Relaxed structures from a DFT study of the reaction Si-O + H2O → Si-OH + H-O of one molecule with one Si-O bond in phosphosilicate glass with one P to eight Si (modelled as Si32P4O74)

They can include metastable forms, forms that only their symmetry keeps from distorting, and reference structures, such as a clean host or a free molecule. Many lattices were held, and may come from another functional. Learned potentials proposed many of the starting structures, and made any amorphous part.

A cell of the film with the gas or its products, at a minimum along the reaction's path (2 H, 75 O, 4 P and 32 Si atoms), relaxed in r2SCAN+rVV10:
113
Lattice="12.0731 -0.0934 -0.0073 -0.094 11.4388 0.0469 -0.0072 0.0464 11.8446" pbc="T T T"
O 0.332 0.725 0.035
O 2.981 1.103 0.104
Si 4.056 5.987 0.162
O 5.529 1.682 0.296
O 9.891 11.066 0.32
Si 7.104 1.427 0.432
O 1.282 3.13 0.36
O 7.561 4.861 0.443
Si 8.53 10.212 0.381
O 7.288 11.249 0.514
Si 1.541 1.556 0.643
O 9.946 2.805 0.707
Si 1.406 4.673 0.738
O 3.963 9.914 0.743
P 6.92 6.128 0.758
O 2.965 5.064 0.907
O 5.392 6.046 1.11
O 8.578 9.268 1.701
O 7.633 2.175 1.782
O 7.56 6.843 2.009
O 6.019 8.886 1.999
Si 9.143 2.674 2.116
O 1.465 1.257 2.22
O 0.654 4.9 2.179
Si 4.623 9.646 2.172
O 0.653 7.474 2.434
Si 7.467 8.412 2.498
O 4.856 11.068 2.938
O 9.344 4.058 2.956
O 9.738 1.534 3.081
P 0.515 6.174 3.075
O 3.663 8.717 3.109
Si 1.029 0.328 3.442
O 1.72 10.373 3.507
O 11.455 11.247 3.578
O 11.175 5.873 3.728
O 7.649 8.573 4.094
H 11.226 8.725 4.123
Si 10.199 0.441 4.156
Si 10.25 4.594 4.175
O 1.581 5.883 4.198
Si 2.741 9.404 4.262
O 8.948 10.816 4.479
Si 4.969 11.184 4.554
O 1.459 1.254 4.691
O 11.28 3.485 4.762
O 4.782 1.304 4.924
O 10.729 8.595 4.946
H 10.543 7.647 4.965
O 6.416 10.724 5.038
Si 7.805 9.875 5.082
O 1.973 8.313 5.171
O 3.764 10.29 5.184
O 3.957 6.665 5.349
O 9.31 5.096 5.399
Si 2.326 6.748 5.363
O 10.545 1.124 5.59
Si 11.145 2.535 6.084
O 5.044 3.404 6.151
Si 1.637 1.415 6.258
P 4.622 1.917 6.356
O 3.087 2.041 6.6
O 6.05 5.731 6.624
Si 4.944 6.899 6.629
O 7.995 9.469 6.649
O 5.744 8.282 6.692
O 0.501 2.407 6.815
O 7.588 3.645 6.826
Si 9.02 4.39 6.839
O 1.797 6.105 6.754
O 1.426 11.337 6.916
O 10.154 3.269 7.118
Si 6.113 4.201 7.111
O 5.351 1.237 7.418
Si 6.822 9.001 7.679
O 3.994 6.864 7.948
O 9.05 5.48 8.019
Si 2.628 6.009 8.148
O 3.452 10.565 8.058
P 1.964 10.944 8.329
O 6.067 10.209 8.44
O 3.083 4.501 8.525
O 1.224 9.597 8.648
O 5.697 4.093 8.661
O 7.375 8.014 8.851
Si 4.669 10.499 9.173
O 1.879 0.553 9.29
O 11.342 5.632 9.296
O 1.773 6.619 9.349
Si 4.333 4.18 9.53
Si 9.745 5.455 9.482
O 4.789 0.321 10.102
O 4.254 9.216 10.089
O 9.504 4.033 10.183
Si 0.389 6.49 10.164
Si 0.559 9.444 10.165
O 11.45 10.439 10.211
O 10.436 1.531 10.324
O 4.017 2.825 10.284
O 9.172 6.74 10.289
Si 7.99 7.839 10.338
O 11.956 7.909 10.387
O 4.473 5.401 10.587
O 8.41 9.291 10.915
O 7.938 2.07 11.017
Si 9.451 2.655 10.999
Si 11.089 0.249 11.083
Si 4.303 1.477 11.107
O 1.812 9.542 11.188
O 6.901 7.242 11.431
Si 3.338 9.046 11.41
O 0.659 5.668 11.52
O 3.411 7.494 11.839

A cell of the film after the reaction (2 H, 75 O, 4 P and 32 Si atoms), relaxed in r2SCAN+rVV10:
113
Lattice="12.0731 -0.0934 -0.0073 -0.094 11.4388 0.0469 -0.0072 0.0464 11.8446" pbc="T T T"
O 3.047 1.039 0.132
O 3.466 7.414 0.071
Si 4.097 5.949 0.22
Si 8.611 10.087 0.329
O 9.946 10.987 0.261
Si 7.224 1.31 0.426
O 5.639 1.574 0.42
O 10.032 2.909 0.456
O 1.357 3.046 0.481
O 7.569 4.754 0.535
O 7.368 11.127 0.491
Si 1.577 1.453 0.64
Si 1.445 4.601 0.8
O 3 5.016 0.937
P 6.956 6.034 0.859
O 3.987 9.862 0.88
O 5.422 5.981 1.189
O 8.674 9.102 1.616
O 7.932 1.979 1.756
Si 9.423 2.683 1.939
O 6.113 8.814 2.019
O 7.6 6.74 2.114
O 1.452 0.975 2.16
O 0.694 4.845 2.235
Si 4.728 9.574 2.271
O 0.822 7.413 2.374
Si 7.568 8.343 2.509
O 10.31 1.636 2.769
O 9.483 4.061 2.806
H 8.172 0.503 2.864
P 0.565 6.165 3.073
O 5.057 10.969 3.06
O 3.802 8.647 3.242
Si 0.999 0.116 3.421
O 8.551 11.341 3.517
O 1.782 10.223 3.607
O 11.43 11.015 3.554
O 11.195 5.941 3.674
Si 10.173 0.413 3.885
Si 10.307 4.617 4.079
O 7.797 8.581 4.091
O 1.563 5.861 4.254
Si 2.851 9.328 4.378
O 1.399 1.107 4.635
O 11.37 3.559 4.705
Si 5.132 11.104 4.679
O 4.941 1.234 5.015
Si 7.942 9.753 5.221
O 9.532 10.273 5.219
O 6.587 10.67 5.219
O 10.403 1.196 5.318
O 9.263 5.012 5.258
O 2.086 8.244 5.309
O 3.879 10.246 5.272
O 3.97 6.504 5.395
Si 2.345 6.65 5.433
Si 11.129 2.503 5.922
H 9.986 10.179 6.067
Si 1.621 1.3 6.191
O 5.049 3.365 6.222
P 4.613 1.879 6.406
O 3.058 1.993 6.474
O 0.429 2.238 6.717
Si 9.047 4.358 6.732
O 6.098 5.688 6.667
Si 4.935 6.797 6.674
O 5.64 8.229 6.745
O 7.618 3.61 6.844
O 1.814 5.975 6.813
O 7.974 9.196 6.771
O 1.494 11.237 6.909
O 10.169 3.225 6.998
Si 6.149 4.156 7.157
O 5.241 1.228 7.55
Si 6.743 8.859 7.764
O 9.168 5.506 7.86
O 4.004 6.729 8.002
O 3.505 10.505 8.128
Si 2.644 5.872 8.209
P 2.013 10.883 8.345
O 6.094 10.143 8.498
O 3.125 4.378 8.621
O 5.757 4.064 8.715
O 1.291 9.523 8.678
O 7.211 7.842 8.943
O 1.892 0.515 9.272
O 11.36 5.54 9.34
Si 4.712 10.468 9.252
Si 9.753 5.383 9.366
O 1.793 6.498 9.402
Si 4.41 4.14 9.611
O 9.405 3.91 9.91
O 4.875 0.297 10.169
O 10.414 1.413 10.194
Si 0.408 6.389 10.216
O 9.147 6.614 10.227
O 4.301 9.207 10.201
Si 0.618 9.361 10.194
O 11.497 10.346 10.179
O 4.167 2.812 10.436
Si 7.973 7.712 10.364
O -0.059 7.919 10.43
O 4.529 5.394 10.633
Si 9.455 2.588 10.816
O 8.46 9.181 10.852
Si 11.121 0.187 11.002
O 7.956 1.978 10.968
Si 4.407 1.43 11.209
O 1.849 9.5 11.242
O 6.973 7.158 11.545
Si 3.377 9.018 11.514
O 0.67 5.556 11.564
O 0.356 0.792 11.74

A cell of the film with the gas or its products, at a minimum along the reaction's path (2 H, 75 O, 4 P and 32 Si atoms), relaxed in r2SCAN+rVV10:
113
Lattice="12.1253 0.0608 -0.2685 0.059 11.2453 0.1404 -0.2671 0.1407 11.6367" pbc="T T T"
O 11.061 3.513 0.127
O 2.412 3.938 0.096
Si 11.024 7.188 0.099
O 3.076 10.422 0.111
O 5.087 8.776 0.331
Si 6.52 8.025 0.35
Si 9.116 9.678 0.351
O 5.427 0.097 0.641
O 7.174 2.037 0.554
Si 3.547 3.071 0.829
O 7.668 9.088 0.769
Si 4.437 10.127 0.908
O 0.929 0.147 1.277
O 6.377 6.808 1.399
O 9.717 10.405 1.642
O 2.854 1.877 1.659
O 11.074 6.777 1.675
O 4.324 4.037 1.862
Si 7.64 2.333 2.089
O 8.515 3.698 2.261
Si 1.595 1.151 2.361
O 4.144 9.933 2.477
O 8.551 1.173 2.723
O 1.712 6.59 2.687
O 0.488 2.186 2.899
O 6.272 2.589 2.952
Si 6.016 6.756 2.97
P 10.568 6.964 3.131
Si 9.236 10.933 3.088
Si 5.252 3.83 3.157
O 9.497 5.868 3.346
O 6.04 5.217 3.43
O 4.598 7.476 3.364
O 10.118 8.29 3.501
O 2.185 0.359 3.616
Si 9.26 4.263 3.574
O 7.178 7.566 3.737
O 8.014 10.118 3.74
O 10.721 3.637 3.782
Si 4.334 9.029 3.787
P 1.181 5.999 3.895
O 1.131 4.452 3.976
O 11.813 6.484 4.005
Si 0.132 3.149 4.122
O 10.524 10.952 4.056
O 4.321 3.554 4.451
Si 7.213 8.983 4.511
O 5.656 9.495 4.633
O 3.036 9.301 4.726
O 8.37 4.015 4.898
Si 2.251 10.698 5.07
O 1.985 6.45 5.183
Si 11.271 10.646 5.448
O 0.432 2.462 5.546
O 0.741 10.379 5.515
Si 4.552 3.859 6.018
O 7.834 8.698 5.961
O 2.997 0.264 6.067
O 10.898 0.72 6.196
O 6.086 4.263 6.284
Si 7.69 4.49 6.294
O 10.778 9.361 6.299
O 3.653 5.158 6.471
O 8.086 6.044 6.483
H 4.888 9.541 6.546
Si 11.767 2.014 6.598
P 2.22 5.763 6.605
H 3.749 8.517 6.645
O 4.035 2.592 6.837
O 1.142 4.876 7.005
Si 7.981 7.543 7.08
Si 3.838 1.029 7.198
O 10.769 3.122 7.213
O 4.371 9.025 7.183
O 5.295 0.38 7.406
O 8.226 3.572 7.52
O 2.454 7.028 7.49
O 9.303 7.92 7.931
Si 10.479 9.026 7.853
O 0.671 1.465 7.99
O 6.665 7.588 7.978
Si 9.562 3.1 8.286
O 7.705 11.182 8.408
O 3.102 0.962 8.639
O 11.749 8.414 8.642
O 10.156 10.394 8.639
Si 6.166 11.218 8.883
O 9.446 1.669 9.021
Si 1.778 1.753 9.11
Si 2.842 7.169 9.102
O 2.038 3.331 9.228
Si 5.803 8.132 9.204
O 4.399 7.359 9.268
Si 9.055 11.366 9.269
O 9.853 4.212 9.436
O 5.737 9.748 9.386
O 2.399 5.815 9.809
O 2.047 8.398 9.754
O 5.947 1.088 9.918
O 0.04 4.786 10.247
Si 0.521 8.619 10.224
Si 1.643 4.491 10.264
O 6.595 7.596 10.529
O 1.309 1.253 10.562
P 10.767 4.579 10.641
O 0.372 10.104 10.832
O 8.761 10.907 10.795
O 10.204 6.012 10.96
Si 5.607 1.536 11.435
O 4.364 2.589 11.421
O 0.094 7.594 11.417
O 9.777 8.573 11.503
Si 1.318 11.16 11.599

A cell of the film with the gas or its products, at a minimum along the reaction's path (2 H, 75 O, 4 P and 32 Si atoms), relaxed in r2SCAN+rVV10:
113
Lattice="12.1253 0.0608 -0.2685 0.059 11.2453 0.1404 -0.2671 0.1407 11.6367" pbc="T T T"
O 10.003 8.367 -0.08
O 2.283 3.972 0.042
Si 11.007 7.125 0.042
Si 6.438 8.203 0.141
O 10.926 3.532 0.167
O 5.005 8.881 0.368
Si 9.137 9.668 0.38
O 5.417 0.251 0.543
O 2.992 10.433 0.517
O 7.159 2.16 0.556
O 7.608 9.209 0.607
Si 3.45 3.167 0.803
Si 4.504 10.262 1.019
O 6.424 6.902 1.118
O 0.76 0.367 1.166
O 11.053 6.634 1.602
O 2.777 2.004 1.699
O 9.64 10.316 1.745
O 4.273 4.168 1.763
Si 7.616 2.332 2.102
O 8.613 3.607 2.236
Si 1.525 1.194 2.33
O 1.72 6.434 2.591
O 4.565 10.105 2.63
O 8.415 1.09 2.747
Si 6.102 6.84 2.71
O 6.227 2.675 2.909
O 0.461 2.147 3.049
Si 5.257 3.97 3.017
P 10.573 6.873 3.067
O 6.163 5.3 3.164
O 4.685 7.527 3.174
Si 9.195 10.901 3.175
O 9.495 5.794 3.349
O 2.142 0.203 3.422
O 10.149 8.213 3.417
O 7.26 7.639 3.507
Si 9.289 4.181 3.573
P 1.202 5.937 3.845
Si 4.463 9.015 3.813
O 10.755 3.632 3.906
O 11.83 6.411 3.93
O 8.07 10.099 4.008
O 1.185 4.4 4.06
O 10.553 10.957 4.053
Si 0.158 3.131 4.262
O 4.306 3.839 4.314
Si 7.269 8.848 4.579
O 3.081 9.245 4.63
O 8.317 3.789 4.805
O 5.702 9.258 4.863
Si 2.296 10.642 4.94
O 1.995 6.502 5.099
Si 11.319 10.61 5.429
O 0.802 10.386 5.5
O 0.443 2.451 5.696
O 3.148 0.255 5.834
Si 4.545 4.014 5.89
O 7.822 8.365 6.009
O 10.911 0.645 6.218
Si 7.704 4.336 6.197
O 6.088 4.374 6.169
O 10.822 9.296 6.244
O 8.411 5.784 6.329
O 3.672 5.286 6.448
P 2.216 5.852 6.537
O 3.987 2.694 6.587
Si 11.687 1.972 6.68
O 1.159 4.937 6.932
H 5.536 9.033 6.917
Si 3.864 1.137 6.968
Si 8.153 7.19 7.061
O 10.624 3.063 7.216
O 5.345 0.622 7.357
O 2.402 7.115 7.436
O 8.068 3.407 7.468
O 5.265 8.933 7.845
Si 10.49 8.937 7.79
O 9.459 7.685 7.87
O 6.87 6.871 8
O 0.477 1.461 8.182
O 3.012 1.024 8.331
Si 9.398 2.976 8.268
O 9.888 10.234 8.514
O 11.822 8.52 8.609
Si 5.748 7.704 8.798
O 7.399 10.877 8.783
Si 5.868 0.261 8.855
O 9.242 1.505 8.881
Si 2.781 7.091 9.049
Si 1.786 1.754 9.052
O 2.048 3.334 9.169
O 4.372 6.93 9.176
H 4.276 10.044 9.259
Si 8.896 11.213 9.294
O 9.643 4.055 9.472
O 2.081 5.849 9.737
O 2.142 8.4 9.754
O 4.857 10.589 9.802
O 6.031 1.531 9.863
O -0.122 4.538 10.122
Si 1.502 4.444 10.193
O 6.429 8.03 10.222
Si 0.587 8.635 10.211
O 1.586 1.199 10.538
P 10.63 4.492 10.603
O 10.184 5.989 10.825
O 0.465 10.114 10.838
O 8.99 10.934 10.876
Si 5.585 1.738 11.406
O 4.285 2.712 11.408
O 0.068 7.588 11.353
Si 1.339 11.199 11.647

A cell of the film after the reaction (2 H, 75 O, 4 P and 32 Si atoms), relaxed in r2SCAN+rVV10:
113
Lattice="12.1253 0.0608 -0.2685 0.059 11.2453 0.1404 -0.2671 0.1407 11.6367" pbc="T T T"
O 9.997 8.357 -0.06
Si 10.999 7.113 0.045
O 10.877 3.498 0.147
O 2.271 3.953 0.062
Si 6.445 8.209 0.143
O 5.008 8.878 0.369
Si 9.142 9.672 0.381
O 5.413 0.253 0.537
O 2.995 10.431 0.477
O 7.159 2.157 0.558
O 7.607 9.229 0.598
Si 3.456 3.158 0.805
Si 4.497 10.264 1.004
O 6.44 6.912 1.125
O 0.774 0.35 1.178
O 11.066 6.616 1.603
O 2.806 1.978 1.695
O 9.636 10.333 1.742
O 4.273 4.166 1.762
Si 7.615 2.337 2.103
O 8.606 3.619 2.228
Si 1.539 1.193 2.331
O 1.727 6.471 2.615
O 4.536 10.113 2.616
Si 6.106 6.848 2.715
O 8.416 1.1 2.756
O 6.227 2.68 2.911
O 0.477 2.176 3.013
Si 5.256 3.974 3.018
P 10.577 6.877 3.062
O 6.16 5.305 3.164
O 4.69 7.538 3.171
Si 9.198 10.91 3.175
O 9.494 5.804 3.349
O 10.154 8.223 3.388
O 2.139 0.227 3.453
O 7.263 7.642 3.52
Si 9.289 4.19 3.561
Si 4.458 9.028 3.804
O 10.757 3.639 3.877
P 1.202 5.956 3.859
O 11.827 6.424 3.94
O 8.082 10.101 4.015
O 10.561 10.962 4.046
O 1.185 4.417 4.055
Si 0.161 3.142 4.236
O 4.302 3.843 4.313
Si 7.266 8.858 4.582
O 3.081 9.25 4.63
O 8.323 3.796 4.796
O 5.701 9.285 4.845
Si 2.293 10.642 4.957
O 1.987 6.506 5.124
Si 11.318 10.605 5.425
O 0.799 10.37 5.505
O 0.437 2.447 5.663
O 3.135 0.242 5.868
Si 4.547 4.01 5.889
O 7.799 8.373 6.021
O 10.914 0.641 6.214
Si 7.706 4.338 6.188
O 6.089 4.373 6.161
O 10.811 9.29 6.233
O 8.405 5.789 6.326
O 3.672 5.277 6.455
O 3.998 2.684 6.582
P 2.215 5.84 6.553
Si 11.696 1.971 6.658
O 1.161 4.917 6.941
H 5.547 9.038 6.936
Si 3.87 1.133 6.983
Si 8.143 7.191 7.064
O 10.635 3.058 7.205
O 5.353 0.61 7.36
O 8.073 3.398 7.45
O 2.4 7.095 7.46
Si 10.489 8.936 7.782
O 9.452 7.688 7.868
O 5.244 8.911 7.85
O 6.866 6.863 8.006
O 0.509 1.461 8.142
Si 9.404 2.974 8.252
O 3.04 1.041 8.362
O 9.897 10.239 8.501
O 11.822 8.517 8.599
Si 5.744 7.693 8.809
O 7.41 10.875 8.787
Si 5.878 0.258 8.858
O 9.249 1.507 8.876
Si 1.788 1.759 9.052
Si 2.779 7.081 9.072
O 2.038 3.339 9.183
O 4.37 6.922 9.201
H 4.297 10.034 9.257
Si 8.908 11.214 9.291
O 9.641 4.067 9.444
O 2.079 5.846 9.771
O 2.135 8.395 9.763
O 4.872 10.58 9.804
O 6.038 1.531 9.862
O -0.13 4.538 10.147
Si 1.493 4.44 10.215
O 6.436 8.025 10.226
Si 0.577 8.628 10.209
O 1.544 1.198 10.529
P 10.608 4.481 10.6
O 10.163 5.977 10.837
O 0.446 10.102 10.845
O 9.017 10.929 10.869
O 0.054 7.573 11.341
Si 5.587 1.739 11.403
O 4.289 2.718 11.399
Si 1.328 11.193 11.641

A cell of the film after the gas was taken out (74 O, 4 P and 32 Si atoms), relaxed in r2SCAN+rVV10:
110
Lattice="12.1253 0.0608 -0.2685 0.059 11.2453 0.1404 -0.2671 0.1407 11.6367" pbc="T T T"
O 11.286 3.571 0.053
O 2.48 4.039 0.065
Si 11.045 7.197 0.107
O 3.094 10.447 0.191
Si 6.456 7.968 0.327
O 5.054 8.767 0.334
Si 9.092 9.649 0.322
O 7.157 2.069 0.584
O 5.464 0.083 0.657
O 7.655 8.996 0.676
Si 3.529 3.109 0.849
Si 4.462 10.125 0.965
O 0.928 0.13 1.315
O 6.322 6.758 1.38
O 9.66 10.38 1.626
O 2.762 1.964 1.679
O 11.012 6.735 1.667
O 4.33 4.043 1.892
Si 7.623 2.335 2.124
O 8.505 3.694 2.321
Si 1.573 1.147 2.401
O 4.24 9.915 2.54
O 1.687 6.497 2.595
O 8.545 1.168 2.725
O 0.401 2.094 2.962
O 6.257 2.573 2.995
Si 6.005 6.729 2.967
P 10.562 6.939 3.14
Si 9.197 10.914 3.077
Si 5.246 3.825 3.192
O 9.499 5.848 3.41
O 4.595 7.442 3.386
O 6.059 5.2 3.453
O 10.129 8.273 3.503
O 2.252 0.375 3.63
Si 9.239 4.249 3.647
O 7.192 7.546 3.683
O 7.948 10.108 3.68
P 1.178 5.936 3.825
O 10.689 3.599 3.871
O 1.098 4.391 3.924
Si 4.366 8.992 3.857
O 11.832 6.462 3.974
O 10.461 10.91 4.071
Si 0.101 3.105 4.162
O 4.302 3.581 4.481
Si 7.23 8.945 4.495
O 3.048 9.279 4.749
O 5.681 9.401 4.727
O 8.335 4.013 4.964
O 2.022 6.38 5.088
Si 2.258 10.667 5.062
O 0.725 10.347 5.416
Si 11.271 10.606 5.428
O 0.463 2.437 5.582
O 7.989 8.655 5.875
O 2.94 0.195 6.131
Si 4.511 3.861 6.057
O 10.938 0.675 6.193
O 10.83 9.327 6.319
O 6.05 4.231 6.357
Si 7.652 4.477 6.363
O 3.619 5.163 6.525
P 2.17 5.758 6.549
Si 11.765 1.988 6.611
O 8.024 6.034 6.56
O 3.966 2.575 6.83
O 1.09 4.858 6.919
O 10.715 3.088 7.145
Si 8.022 7.567 7.06
Si 3.792 1.015 7.212
O 5.251 0.38 7.428
O 2.302 7.05 7.408
O 8.211 3.584 7.599
O 6.692 7.794 7.914
O 9.333 7.898 7.941
Si 10.494 9.022 7.869
O 0.615 1.496 8.074
Si 9.585 3.102 8.294
O 7.695 11.274 8.399
O 10.126 10.399 8.619
O 3.064 0.952 8.659
O 11.737 8.423 8.705
O 4.347 7.632 8.869
Si 6.163 11.282 8.89
Si 2.824 7.222 8.967
O 9.481 1.683 9.06
Si 1.767 1.773 9.152
O 2.074 3.347 9.223
Si 5.805 8.207 9.164
Si 9.051 11.387 9.266
O 9.995 4.226 9.393
O 5.756 9.807 9.413
O 2.615 5.821 9.709
O 2.038 8.373 9.753
O 5.935 1.139 9.935
Si 1.755 4.566 10.214
O 0.164 4.949 10.168
Si 0.535 8.637 10.263
O 6.417 7.502 10.487
O 1.342 1.293 10.624
P 10.914 4.642 10.576
O 0.418 10.139 10.829
O 8.732 10.89 10.776
O 10.275 6.038 10.909
Si 5.599 1.547 11.465
O 4.335 2.571 11.467
O 0.13 7.645 11.489
O 9.796 8.576 11.483
Si 1.341 11.183 11.639

A cell of the film with the gas or its products, at a minimum along the reaction's path (2 H, 75 O, 4 P and 32 Si atoms), relaxed in r2SCAN+rVV10:
113
Lattice="11.4814 -0.0971 -0.2241 -0.0976 11.6864 0.1578 -0.2229 0.1594 11.5289" pbc="T T T"
Si 5.208 1.044 -0.033
Si 0.548 8.568 0.146
H 2.346 5.983 0.209
Si 11.313 2.063 0.287
O 7.815 3.611 0.291
Si 9.268 4.309 0.386
O 10.439 0.689 0.474
Si 3.337 8.214 0.693
O 11.103 9.499 0.76
O 8.389 10.739 0.833
O 2.188 0.062 0.87
O 1.62 4.761 1.057
P 5.902 7.253 1.13
O 1.725 8.108 1.135
O 6.484 8.594 1.138
P 9.339 0.098 1.478
O 5.462 0.968 1.568
O 4.407 7.219 1.554
O 3.527 9.606 1.603
O 0.521 2.621 1.942
O 9.623 4.803 1.865
O 8.556 1.137 2.125
O 6.652 6.312 2.118
P 1.534 3.8 2.157
Si 2.597 10.756 2.214
Si 11.23 9.77 2.347
O 2.872 3.043 2.443
O 5.281 4.172 2.615
O 10.11 10.937 2.635
O 1.227 10.345 2.99
Si 5.051 0.569 3.09
O 10.841 8.424 3.108
Si 6.321 5.219 3.282
O 3.51 11.539 3.283
Si 4.161 3.318 3.415
Si 9.284 4.841 3.442
O 1.078 4.451 3.504
O 7.72 4.555 3.693
O 4.822 1.952 3.913
O 9.672 6.288 4.029
O 6.02 11.353 4.056
O 10.171 3.713 4.175
Si 10.679 7.487 4.398
O 3.621 4.194 4.645
O 5.631 5.855 4.609
Si 0.258 3.753 4.75
O 0.782 2.232 4.85
O 3.184 6.814 4.924
O 0.603 6.985 5.12
O 7.912 9.84 5.131
Si 4.173 5.59 5.272
Si 6.926 11.104 5.355
O 7.814 0.763 5.587
O 10.079 8.384 5.584
O 1.945 9.094 5.668
Si 1.988 7.483 5.789
O 10.397 0.87 5.944
O 1.246 11.662 6.133
Si 0.489 1.315 6.16
O 0.509 4.467 6.181
Si 8.727 8.958 6.224
Si 8.966 1.288 6.576
Si 2.122 10.4 6.581
O 3.69 10.863 6.567
O 7.821 7.717 6.735
O 6.086 10.736 6.73
O 8.834 2.88 6.781
O 4.143 5.294 6.866
O 4.73 8.559 6.924
P 4.817 9.985 7.233
O 2.156 6.951 7.332
O 0.864 2.232 7.472
O 9.171 9.879 7.455
O 8.461 5.296 7.639
Si 0.619 3.84 7.695
Si 3.021 5.723 7.958
Si 7.945 6.774 8.031
O 8.88 0.619 8.059
Si 9.056 3.855 8.055
O 1.75 9.993 8.085
O 10.69 3.964 8.282
O 1.925 4.567 8.368
Si 9.514 10.918 8.627
O 4.702 10.331 8.742
O 11.109 11.181 8.712
O 6.51 6.698 8.776
O 9.043 7.45 9.016
O 8.175 3.264 9.303
O 3.959 6.077 9.274
Si 1.067 10.688 9.357
O 2.104 0.199 9.742
Si 5.523 5.963 9.796
O 5.857 4.396 9.905
O 9.045 10.388 10.049
O 6.586 9.76 10.347
Si 4.993 10.032 10.332
Si 6.96 3.314 10.397
O 0.966 9.528 10.448
H 3.127 6.51 10.484
Si 9.37 7.241 10.583
O 6.18 1.929 10.675
O 8.952 5.729 10.919
O 10.941 7.403 10.879
O 3.956 8.892 10.85
O 0.822 2.083 11.006
Si 2.139 1.118 11.071
Si 7.995 9.798 11.141
O 4.723 11.393 11.119
O 3.547 1.929 11.166
O 2.575 6.867 11.22
O 5.707 6.639 11.277
O 10.163 3.44 11.359
O 8.533 8.301 11.464

A cell of the film with the gas or its products, at a minimum along the reaction's path (2 H, 75 O, 4 P and 32 Si atoms), relaxed in r2SCAN+rVV10:
113
Lattice="11.4814 -0.0971 -0.2241 -0.0976 11.6864 0.1578 -0.2229 0.1594 11.5289" pbc="T T T"
Si 5.174 1.067 -0.037
O 8.93 8.318 -0.037
O 4.083 4.58 0.099
Si 11.258 2.177 0.325
O 7.74 3.582 0.292
Si 9.156 4.348 0.421
H 3.209 4.916 0.385
Si 3.512 8.358 0.409
O 10.432 0.769 0.474
O 8.363 10.873 0.704
O 0.192 9.289 0.905
O 1.518 4.862 1.112
P 5.93 7.229 1.065
O 2.118 0.278 1.152
O 6.493 8.575 1.161
O 4.367 7.236 1.253
O 3.186 9.608 1.347
P 9.408 0.043 1.453
O 5.358 1.063 1.574
O 9.51 4.802 1.914
O 0.41 2.728 2.002
P 1.431 3.91 2.215
O 6.496 6.274 2.151
O 8.713 0.96 2.339
O 10.2 10.667 2.334
Si 2.52 10.752 2.257
Si -0.123 9.627 2.442
O 2.758 3.136 2.509
O 5.253 4.08 2.777
O 10.877 8.209 2.966
Si 5.006 0.568 3.084
O 1.242 10.212 3.083
O 3.63 11.268 3.279
Si 6.241 5.207 3.362
Si 4.041 3.311 3.508
Si 9.228 4.815 3.501
O 0.979 4.574 3.56
O 7.663 4.593 3.776
O 4.571 1.866 3.954
O 6.094 11.458 3.971
O 9.688 6.224 4.126
O 10.119 3.662 4.196
Si 10.677 7.461 4.379
O 3.541 4.204 4.747
O 5.56 5.86 4.684
Si 0.205 3.82 4.799
O 0.853 2.347 4.885
O 3.16 6.864 5
O 7.911 9.907 5.1
O 0.603 7.074 5.195
Si 7.005 11.231 5.262
O 7.911 0.893 5.424
Si 4.105 5.606 5.365
O 10.041 8.47 5.444
O 1.991 9.185 5.723
O 1.389 0.075 5.945
O 10.448 1.011 5.922
Si 1.983 7.573 5.862
Si 0.546 1.416 6.182
O 0.398 4.542 6.233
Si 8.716 8.995 6.174
Si 8.99 1.405 6.492
O 3.771 11.018 6.468
Si 2.211 10.534 6.557
O 7.832 7.753 6.715
O 6.164 10.967 6.655
O 8.806 2.978 6.762
O 4.05 5.35 6.96
O 4.854 8.763 6.955
P 4.918 10.204 7.176
O 2.126 7.083 7.412
O 9.207 9.891 7.41
O 0.91 2.322 7.506
Si 0.579 3.919 7.744
O 8.427 5.356 7.693
O 8.836 0.662 7.935
Si 7.84 6.825 8.038
Si 9.015 3.907 8.073
Si 2.961 5.845 8.075
O 1.948 10.239 8.105
O 10.644 3.982 8.332
O 1.842 4.687 8.43
Si 9.553 11.013 8.499
O 11.142 11.362 8.479
O 6.377 6.727 8.7
O 4.836 10.642 8.675
O 8.885 7.518 9.076
O 8.146 3.268 9.306
Si 0.961 10.692 9.275
O 3.875 6.237 9.354
O 5.848 4.439 9.8
Si 5.423 5.997 9.799
O 0.467 9.328 9.939
O 9.19 10.533 9.976
O 6.723 9.809 10.243
Si 5.154 10.163 10.204
O 1.799 11.643 10.265
Si 6.901 3.359 10.364
O 6.09 1.985 10.64
Si 9.295 7.249 10.609
O 4.142 8.969 10.629
O 10.887 7.149 10.829
O 8.733 5.805 11.019
Si 8.127 9.917 11.027
O 3.473 1.843 11.107
O 0.792 2.162 11.07
Si 2.023 1.109 11.218
H 3.647 3.898 11.197
O 5.907 6.68 11.222
O 4.839 11.381 11.185
Si 0.449 8.437 11.266
O 10.098 3.536 11.37
O 1.908 7.814 11.528
